Relaxed structures from a DFT study of atomic F adsorbed on bare IrO2(110)

They can include metastable forms and reference structures, such as a clean host or a free molecule. Learned potentials proposed many of the starting structures, and made any amorphous part.

A slab (FIr36O72), relaxed in r2SCAN+rVV10 with the first 36 atoms held:
109
Lattice="11.395 0 0 -4.3741 10.5221 0 0 0 26" pbc="T T F"
O 0 0 5
O 8.767 1.754 5
O 6.139 3.507 5
O 3.51 5.261 5
O 0.882 7.015 5
O -1.746 8.768 5
O 2.398 0.747 6.21
Ir 4.383 0.877 6.21
Ir 10.081 0.877 6.21
O 6.369 1.006 6.21
O -0.23 2.501 6.21
Ir 1.755 2.631 6.21
Ir 7.453 2.631 6.21
O 3.741 2.76 6.21
O 8.537 4.255 6.21
Ir -0.873 4.384 6.21
Ir 4.824 4.384 6.21
O 1.113 4.513 6.21
O 5.908 6.008 6.21
Ir 2.196 6.138 6.21
Ir 7.894 6.138 6.21
O -1.516 6.267 6.21
O 3.28 7.762 6.21
Ir -0.432 7.891 6.21
Ir 5.266 7.891 6.21
O 7.251 8.021 6.21
O 0.652 9.516 6.21
Ir -3.06 9.645 6.21
Ir 2.638 9.645 6.21
O 4.623 9.774 6.21
O 0 0 7.419
O 8.767 1.754 7.419
O 6.139 3.507 7.419
O 3.51 5.261 7.419
O 0.882 7.015 7.419
O -1.746 8.768 7.419
O 4.248 0.675 8.126
O 1.62 2.426 8.124
O -0.979 4.234 8.13
O 7.752 5.925 8.12
O 5.168 7.736 8.13
O 2.502 9.442 8.124
O 6.743 1.566 9.283
Ir 3.03 1.695 9.342
O 4.114 3.32 9.283
Ir 0.403 3.447 9.342
O 1.487 5.074 9.288
Ir 9.159 5.207 9.342
O -1.149 6.829 9.289
Ir 6.549 6.948 9.342
O 7.63 8.575 9.289
Ir 3.912 8.711 9.342
O 4.996 10.336 9.288
Ir 1.285 10.464 9.342
O 1.946 0.07 9.442
Ir 8.727 1.693 9.368
O -0.682 1.823 9.436
Ir 6.098 3.446 9.364
O 8.085 3.573 9.422
Ir 3.47 5.201 9.368
O 5.452 5.329 9.422
Ir 0.841 6.954 9.371
O 2.828 7.085 9.436
Ir -1.785 8.71 9.369
O 0.2 8.838 9.442
Ir 6.981 10.461 9.371
O 4.446 0.97 10.561
O 1.808 2.714 10.559
O -0.821 4.464 10.559
O 7.866 6.096 10.565
O 5.319 7.97 10.559
O 2.695 9.726 10.559
O 8.681 1.625 11.322
O 6.051 3.376 11.317
O 3.424 5.132 11.322
O 0.797 6.885 11.322
O -1.833 8.639 11.319
O 6.934 10.394 11.322
O 2.309 0.619 12.523
Ir 4.292 0.74 12.464
O -0.324 2.374 12.525
Ir 1.659 2.496 12.462
O 8.445 4.122 12.489
Ir -0.972 4.253 12.459
O 5.821 5.874 12.489
Ir 7.806 6.006 12.521
O 3.198 7.627 12.525
Ir 5.182 7.75 12.459
O 0.567 9.384 12.523
Ir 2.55 9.505 12.462
Ir 9.989 0.741 12.556
O 6.282 0.867 12.594
Ir 7.361 2.497 12.551
O 3.646 2.626 12.594
Ir 4.737 4.248 12.551
O 1.014 4.382 12.6
Ir 2.106 6.001 12.555
O -1.609 6.138 12.563
Ir -0.522 7.757 12.552
O 7.168 7.885 12.563
Ir -3.149 9.511 12.552
O 4.538 9.633 12.6
O 8.685 1.636 13.711
O 6.039 3.358 13.703
O 3.433 5.141 13.711
O 0.808 6.907 13.712
O -1.805 8.681 13.705
O 6.95 10.412 13.712
F 7.764 5.945 14.417

A slab (FIr36O72), relaxed in rev-vdW-DF2 with the first 36 atoms held:
109
Lattice="11.4679 0 0 -4.4021 10.5894 0 0 0 26.1664" pbc="T T F"
O 0 0 5.032
O 8.823 1.765 5.032
O 6.178 3.529 5.032
O 3.533 5.295 5.032
O 0.888 7.06 5.032
O -1.757 8.824 5.032
O 2.413 0.752 6.25
Ir 4.411 0.883 6.25
Ir 10.146 0.883 6.25
O 6.41 1.012 6.25
O -0.232 2.517 6.25
Ir 1.766 2.648 6.25
Ir 7.501 2.648 6.25
O 3.765 2.778 6.25
O 8.592 4.282 6.25
Ir -0.879 4.412 6.25
Ir 4.855 4.412 6.25
O 1.12 4.542 6.25
O 5.946 6.046 6.25
Ir 2.21 6.177 6.25
Ir 7.944 6.177 6.25
O -1.526 6.307 6.25
O 3.301 7.812 6.25
Ir -0.435 7.941 6.25
Ir 5.3 7.941 6.25
O 7.297 8.072 6.25
O 0.656 9.577 6.25
Ir -3.08 9.707 6.25
Ir 2.655 9.707 6.25
O 4.653 9.837 6.25
O 0 0 7.467
O 8.823 1.765 7.467
O 6.178 3.529 7.467
O 3.533 5.295 7.467
O 0.888 7.06 7.467
O -1.757 8.824 7.467
O 4.249 0.639 8.191
O 1.603 2.402 8.19
O -1.033 4.196 8.198
O 7.773 5.921 8.19
O 5.159 7.716 8.198
O 2.491 9.461 8.19
O 6.77 1.551 9.326
O 4.124 3.317 9.326
O 1.479 5.082 9.33
O -1.173 6.847 9.332
O 7.661 8.605 9.332
O 5.012 10.377 9.33
Ir 3.033 1.68 9.409
Ir 8.767 1.679 9.43
Ir 0.388 3.444 9.409
Ir 6.12 3.443 9.428
Ir 3.475 5.21 9.43
Ir 9.203 5.215 9.413
Ir 0.83 6.974 9.433
Ir 6.572 6.969 9.413
Ir -1.813 8.741 9.431
Ir 3.919 8.74 9.409
Ir 1.276 10.505 9.409
Ir 7.009 10.503 9.433
O 1.941 0.044 9.528
O -0.703 1.809 9.523
O 8.118 3.57 9.51
O 5.47 5.337 9.51
O 2.828 7.104 9.523
O 0.184 8.869 9.528
O 4.461 0.958 10.633
O 1.811 2.716 10.632
O -0.832 4.478 10.631
O 5.342 8.01 10.631
O 2.701 9.775 10.632
O 7.905 6.118 10.65
O 8.708 1.591 11.398
O 6.059 3.352 11.393
O 3.416 5.121 11.398
O 0.774 6.888 11.399
O -1.872 8.653 11.395
O 6.95 10.419 11.399
O 2.296 0.581 12.635
Ir 4.288 0.697 12.561
Ir 10.022 0.697 12.642
O -0.353 2.346 12.636
Ir 1.638 2.464 12.559
Ir 7.375 2.463 12.635
O 8.473 4.102 12.584
Ir -1.008 4.231 12.551
Ir 4.734 4.226 12.635
O 5.826 5.87 12.584
Ir 2.087 5.992 12.641
Ir 7.824 5.997 12.615
O 3.189 7.634 12.636
Ir -0.556 7.76 12.638
Ir 5.181 7.753 12.551
O 0.542 9.403 12.635
Ir -3.2 9.525 12.638
Ir 2.534 9.519 12.559
O 6.287 0.821 12.701
O 3.635 2.591 12.701
O 0.987 4.357 12.707
O -1.651 6.125 12.662
O 7.177 7.887 12.662
O 4.532 9.643 12.707
O 8.708 1.598 13.803
O 6.046 3.332 13.794
O 3.424 5.125 13.803
O 0.78 6.903 13.804
O -1.85 8.686 13.797
O 6.962 10.43 13.804
F 7.779 5.93 14.525

A slab (FIr36O72), relaxed in vdW-DF2 with the first 36 atoms held:
109
Lattice="11.7722 0 0 -4.5189 10.8703 0 0 0 26.8606" pbc="T T F"
O 0 0 5.165
O 9.057 1.812 5.165
O 6.342 3.623 5.165
O 3.626 5.435 5.165
O 0.911 7.247 5.165
O -1.804 9.058 5.165
O 2.477 0.772 6.416
Ir 4.528 0.906 6.416
Ir 10.415 0.906 6.416
O 6.58 1.039 6.416
O -0.238 2.584 6.416
Ir 1.813 2.718 6.416
Ir 7.7 2.718 6.416
O 3.865 2.851 6.416
O 8.82 4.396 6.416
Ir -0.902 4.529 6.416
Ir 4.984 4.529 6.416
O 1.15 4.662 6.416
O 6.104 6.207 6.416
Ir 2.269 6.341 6.416
Ir 8.155 6.341 6.416
O -1.566 6.474 6.416
O 3.389 8.019 6.416
Ir -0.446 8.152 6.416
Ir 5.44 8.152 6.416
O 7.491 8.287 6.416
O 0.674 9.831 6.416
Ir -3.161 9.964 6.416
Ir 2.725 9.964 6.416
O 4.776 10.098 6.416
O 0 0 7.665
O 9.057 1.812 7.665
O 6.342 3.623 7.665
O 3.626 5.435 7.665
O 0.911 7.247 7.665
O -1.804 9.058 7.665
O 4.395 0.706 8.416
O 1.678 2.514 8.415
O -1.027 4.358 8.423
O 8.013 6.127 8.417
O 5.329 7.971 8.423
O 2.59 9.761 8.415
O 6.968 1.619 9.602
O 4.251 3.432 9.602
O 1.537 5.243 9.606
O -1.185 7.056 9.609
O 7.883 8.861 9.609
O 5.163 10.679 9.606
Ir 3.133 1.754 9.669
Ir 9.019 1.753 9.687
Ir 0.418 3.564 9.669
Ir 6.302 3.564 9.684
O 8.354 3.696 9.749
Ir 3.587 5.377 9.687
Ir 9.466 5.384 9.675
O 5.636 5.509 9.749
Ir 0.872 7.188 9.69
Ir 6.768 7.183 9.675
Ir -1.842 9.002 9.687
Ir 4.043 9.002 9.669
Ir 1.329 10.813 9.669
Ir 7.214 10.812 9.69
O 2.013 0.076 9.764
O -0.702 1.888 9.761
O 2.924 7.323 9.761
O 0.21 9.135 9.764
O 4.585 0.991 10.93
O 1.863 2.794 10.928
O -0.848 4.604 10.927
O 8.132 6.305 10.948
O 5.489 8.231 10.927
O 2.777 10.04 10.928
O 8.978 1.691 11.709
O 6.258 3.497 11.704
O 3.545 5.315 11.709
O 0.834 7.129 11.711
O -1.881 8.943 11.706
O 7.174 10.754 11.711
Ir 4.443 0.777 12.916
Ir 1.723 2.591 12.913
O 8.74 4.27 12.947
Ir -0.993 4.404 12.903
O 6.019 6.087 12.947
Ir 5.359 8.021 12.903
Ir 2.642 9.833 12.913
O 2.397 0.657 13.003
Ir 10.329 0.777 12.997
O -0.321 2.469 13.003
Ir 7.613 2.59 12.989
Ir 4.9 4.401 12.989
Ir 2.183 6.212 12.996
Ir 8.073 6.218 12.967
O -1.652 6.349 13.007
O 3.314 7.898 13.003
Ir -0.531 8.027 12.991
O 7.408 8.159 13.007
O 0.597 9.712 13.003
Ir -3.244 9.839 12.991
O 6.495 0.905 13.057
O 3.773 2.721 13.057
O 1.055 4.534 13.061
O 4.693 9.96 13.061
O 8.978 1.7 14.18
O 6.248 3.482 14.17
O 3.554 5.32 14.18
O 0.837 7.141 14.18
O -1.863 8.971 14.172
O 7.184 10.762 14.18
F 8.041 6.17 14.918

A slab (FIr36O72), relaxed in RPBE with the first 36 atoms held:
109
Lattice="11.5876 0 0 -4.448 10.6999 0 0 0 26.4394" pbc="T T F"
O 0 0 5.085
O 8.915 1.784 5.085
O 6.243 3.566 5.085
O 3.569 5.35 5.085
O 0.897 7.134 5.085
O -1.776 8.916 5.085
O 2.438 0.76 6.315
Ir 4.457 0.892 6.315
Ir 10.251 0.892 6.315
O 6.477 1.023 6.315
O -0.234 2.543 6.315
Ir 1.785 2.675 6.315
Ir 7.579 2.675 6.315
O 3.804 2.807 6.315
O 8.681 4.327 6.315
Ir -0.888 4.458 6.315
Ir 4.905 4.458 6.315
O 1.132 4.589 6.315
O 6.008 6.109 6.315
Ir 2.233 6.242 6.315
Ir 8.027 6.242 6.315
O -1.542 6.373 6.315
O 3.335 7.893 6.315
Ir -0.439 8.024 6.315
Ir 5.355 8.024 6.315
O 7.373 8.157 6.315
O 0.663 9.677 6.315
Ir -3.112 9.808 6.315
Ir 2.683 9.808 6.315
O 4.701 9.939 6.315
O 0 0 7.544
O 8.915 1.784 7.544
O 6.243 3.566 7.544
O 3.569 5.35 7.544
O 0.897 7.134 7.544
O -1.776 8.916 7.544
O 4.342 0.718 8.279
O 1.667 2.498 8.278
O -0.991 4.32 8.285
O 7.902 6.053 8.281
O 5.266 7.876 8.285
O 2.565 9.632 8.278
O 6.872 1.614 9.47
Ir 3.096 1.746 9.513
Ir 8.89 1.744 9.538
O 4.198 3.398 9.47
Ir 0.424 3.528 9.513
Ir 6.216 3.526 9.535
O 1.526 5.181 9.474
Ir 3.544 5.311 9.538
Ir 9.329 5.32 9.521
O -1.153 6.967 9.477
Ir 0.871 7.094 9.54
Ir 6.676 7.088 9.521
O 7.774 8.743 9.477
Ir -1.8 8.88 9.538
Ir 3.993 8.879 9.513
O 5.096 10.532 9.474
Ir 1.321 10.662 9.513
Ir 7.114 10.661 9.54
O 1.993 0.093 9.596
O -0.679 1.876 9.591
O 8.235 3.655 9.583
O 5.56 5.44 9.583
O 2.89 7.225 9.591
O 0.218 9.009 9.596
O 4.521 0.988 10.755
O 1.841 2.762 10.753
O -0.829 4.543 10.752
O 8.015 6.223 10.777
O 5.411 8.112 10.752
O 2.741 9.894 10.753
O 8.862 1.701 11.534
O 6.185 3.481 11.53
O 3.514 5.269 11.534
O 0.847 7.055 11.535
O -1.826 8.841 11.53
O 7.086 10.624 11.535
Ir 4.399 0.804 12.705
Ir 1.722 2.59 12.702
Ir -0.952 4.375 12.694
Ir 5.302 7.934 12.694
Ir 2.628 9.718 12.702
O 2.387 0.688 12.808
Ir 10.193 0.805 12.797
O -0.29 2.473 12.81
Ir 7.519 2.588 12.79
O 8.63 4.244 12.762
Ir 4.849 4.37 12.79
O 5.952 6.032 12.762
Ir 2.176 6.154 12.796
Ir 7.972 6.158 12.773
O -1.601 6.286 12.81
O 3.291 7.815 12.81
Ir -0.495 7.941 12.791
O 7.316 8.068 12.81
O 0.616 9.602 12.808
Ir -3.167 9.724 12.791
O 6.417 0.926 12.857
O 3.737 2.714 12.857
O 1.062 4.5 12.861
O 4.644 9.84 12.861
O 8.861 1.708 13.964
O 6.174 3.464 13.954
O 3.521 5.271 13.964
O 0.851 7.069 13.964
O -1.806 8.871 13.955
O 7.098 10.633 13.964
F 7.949 6.125 14.699
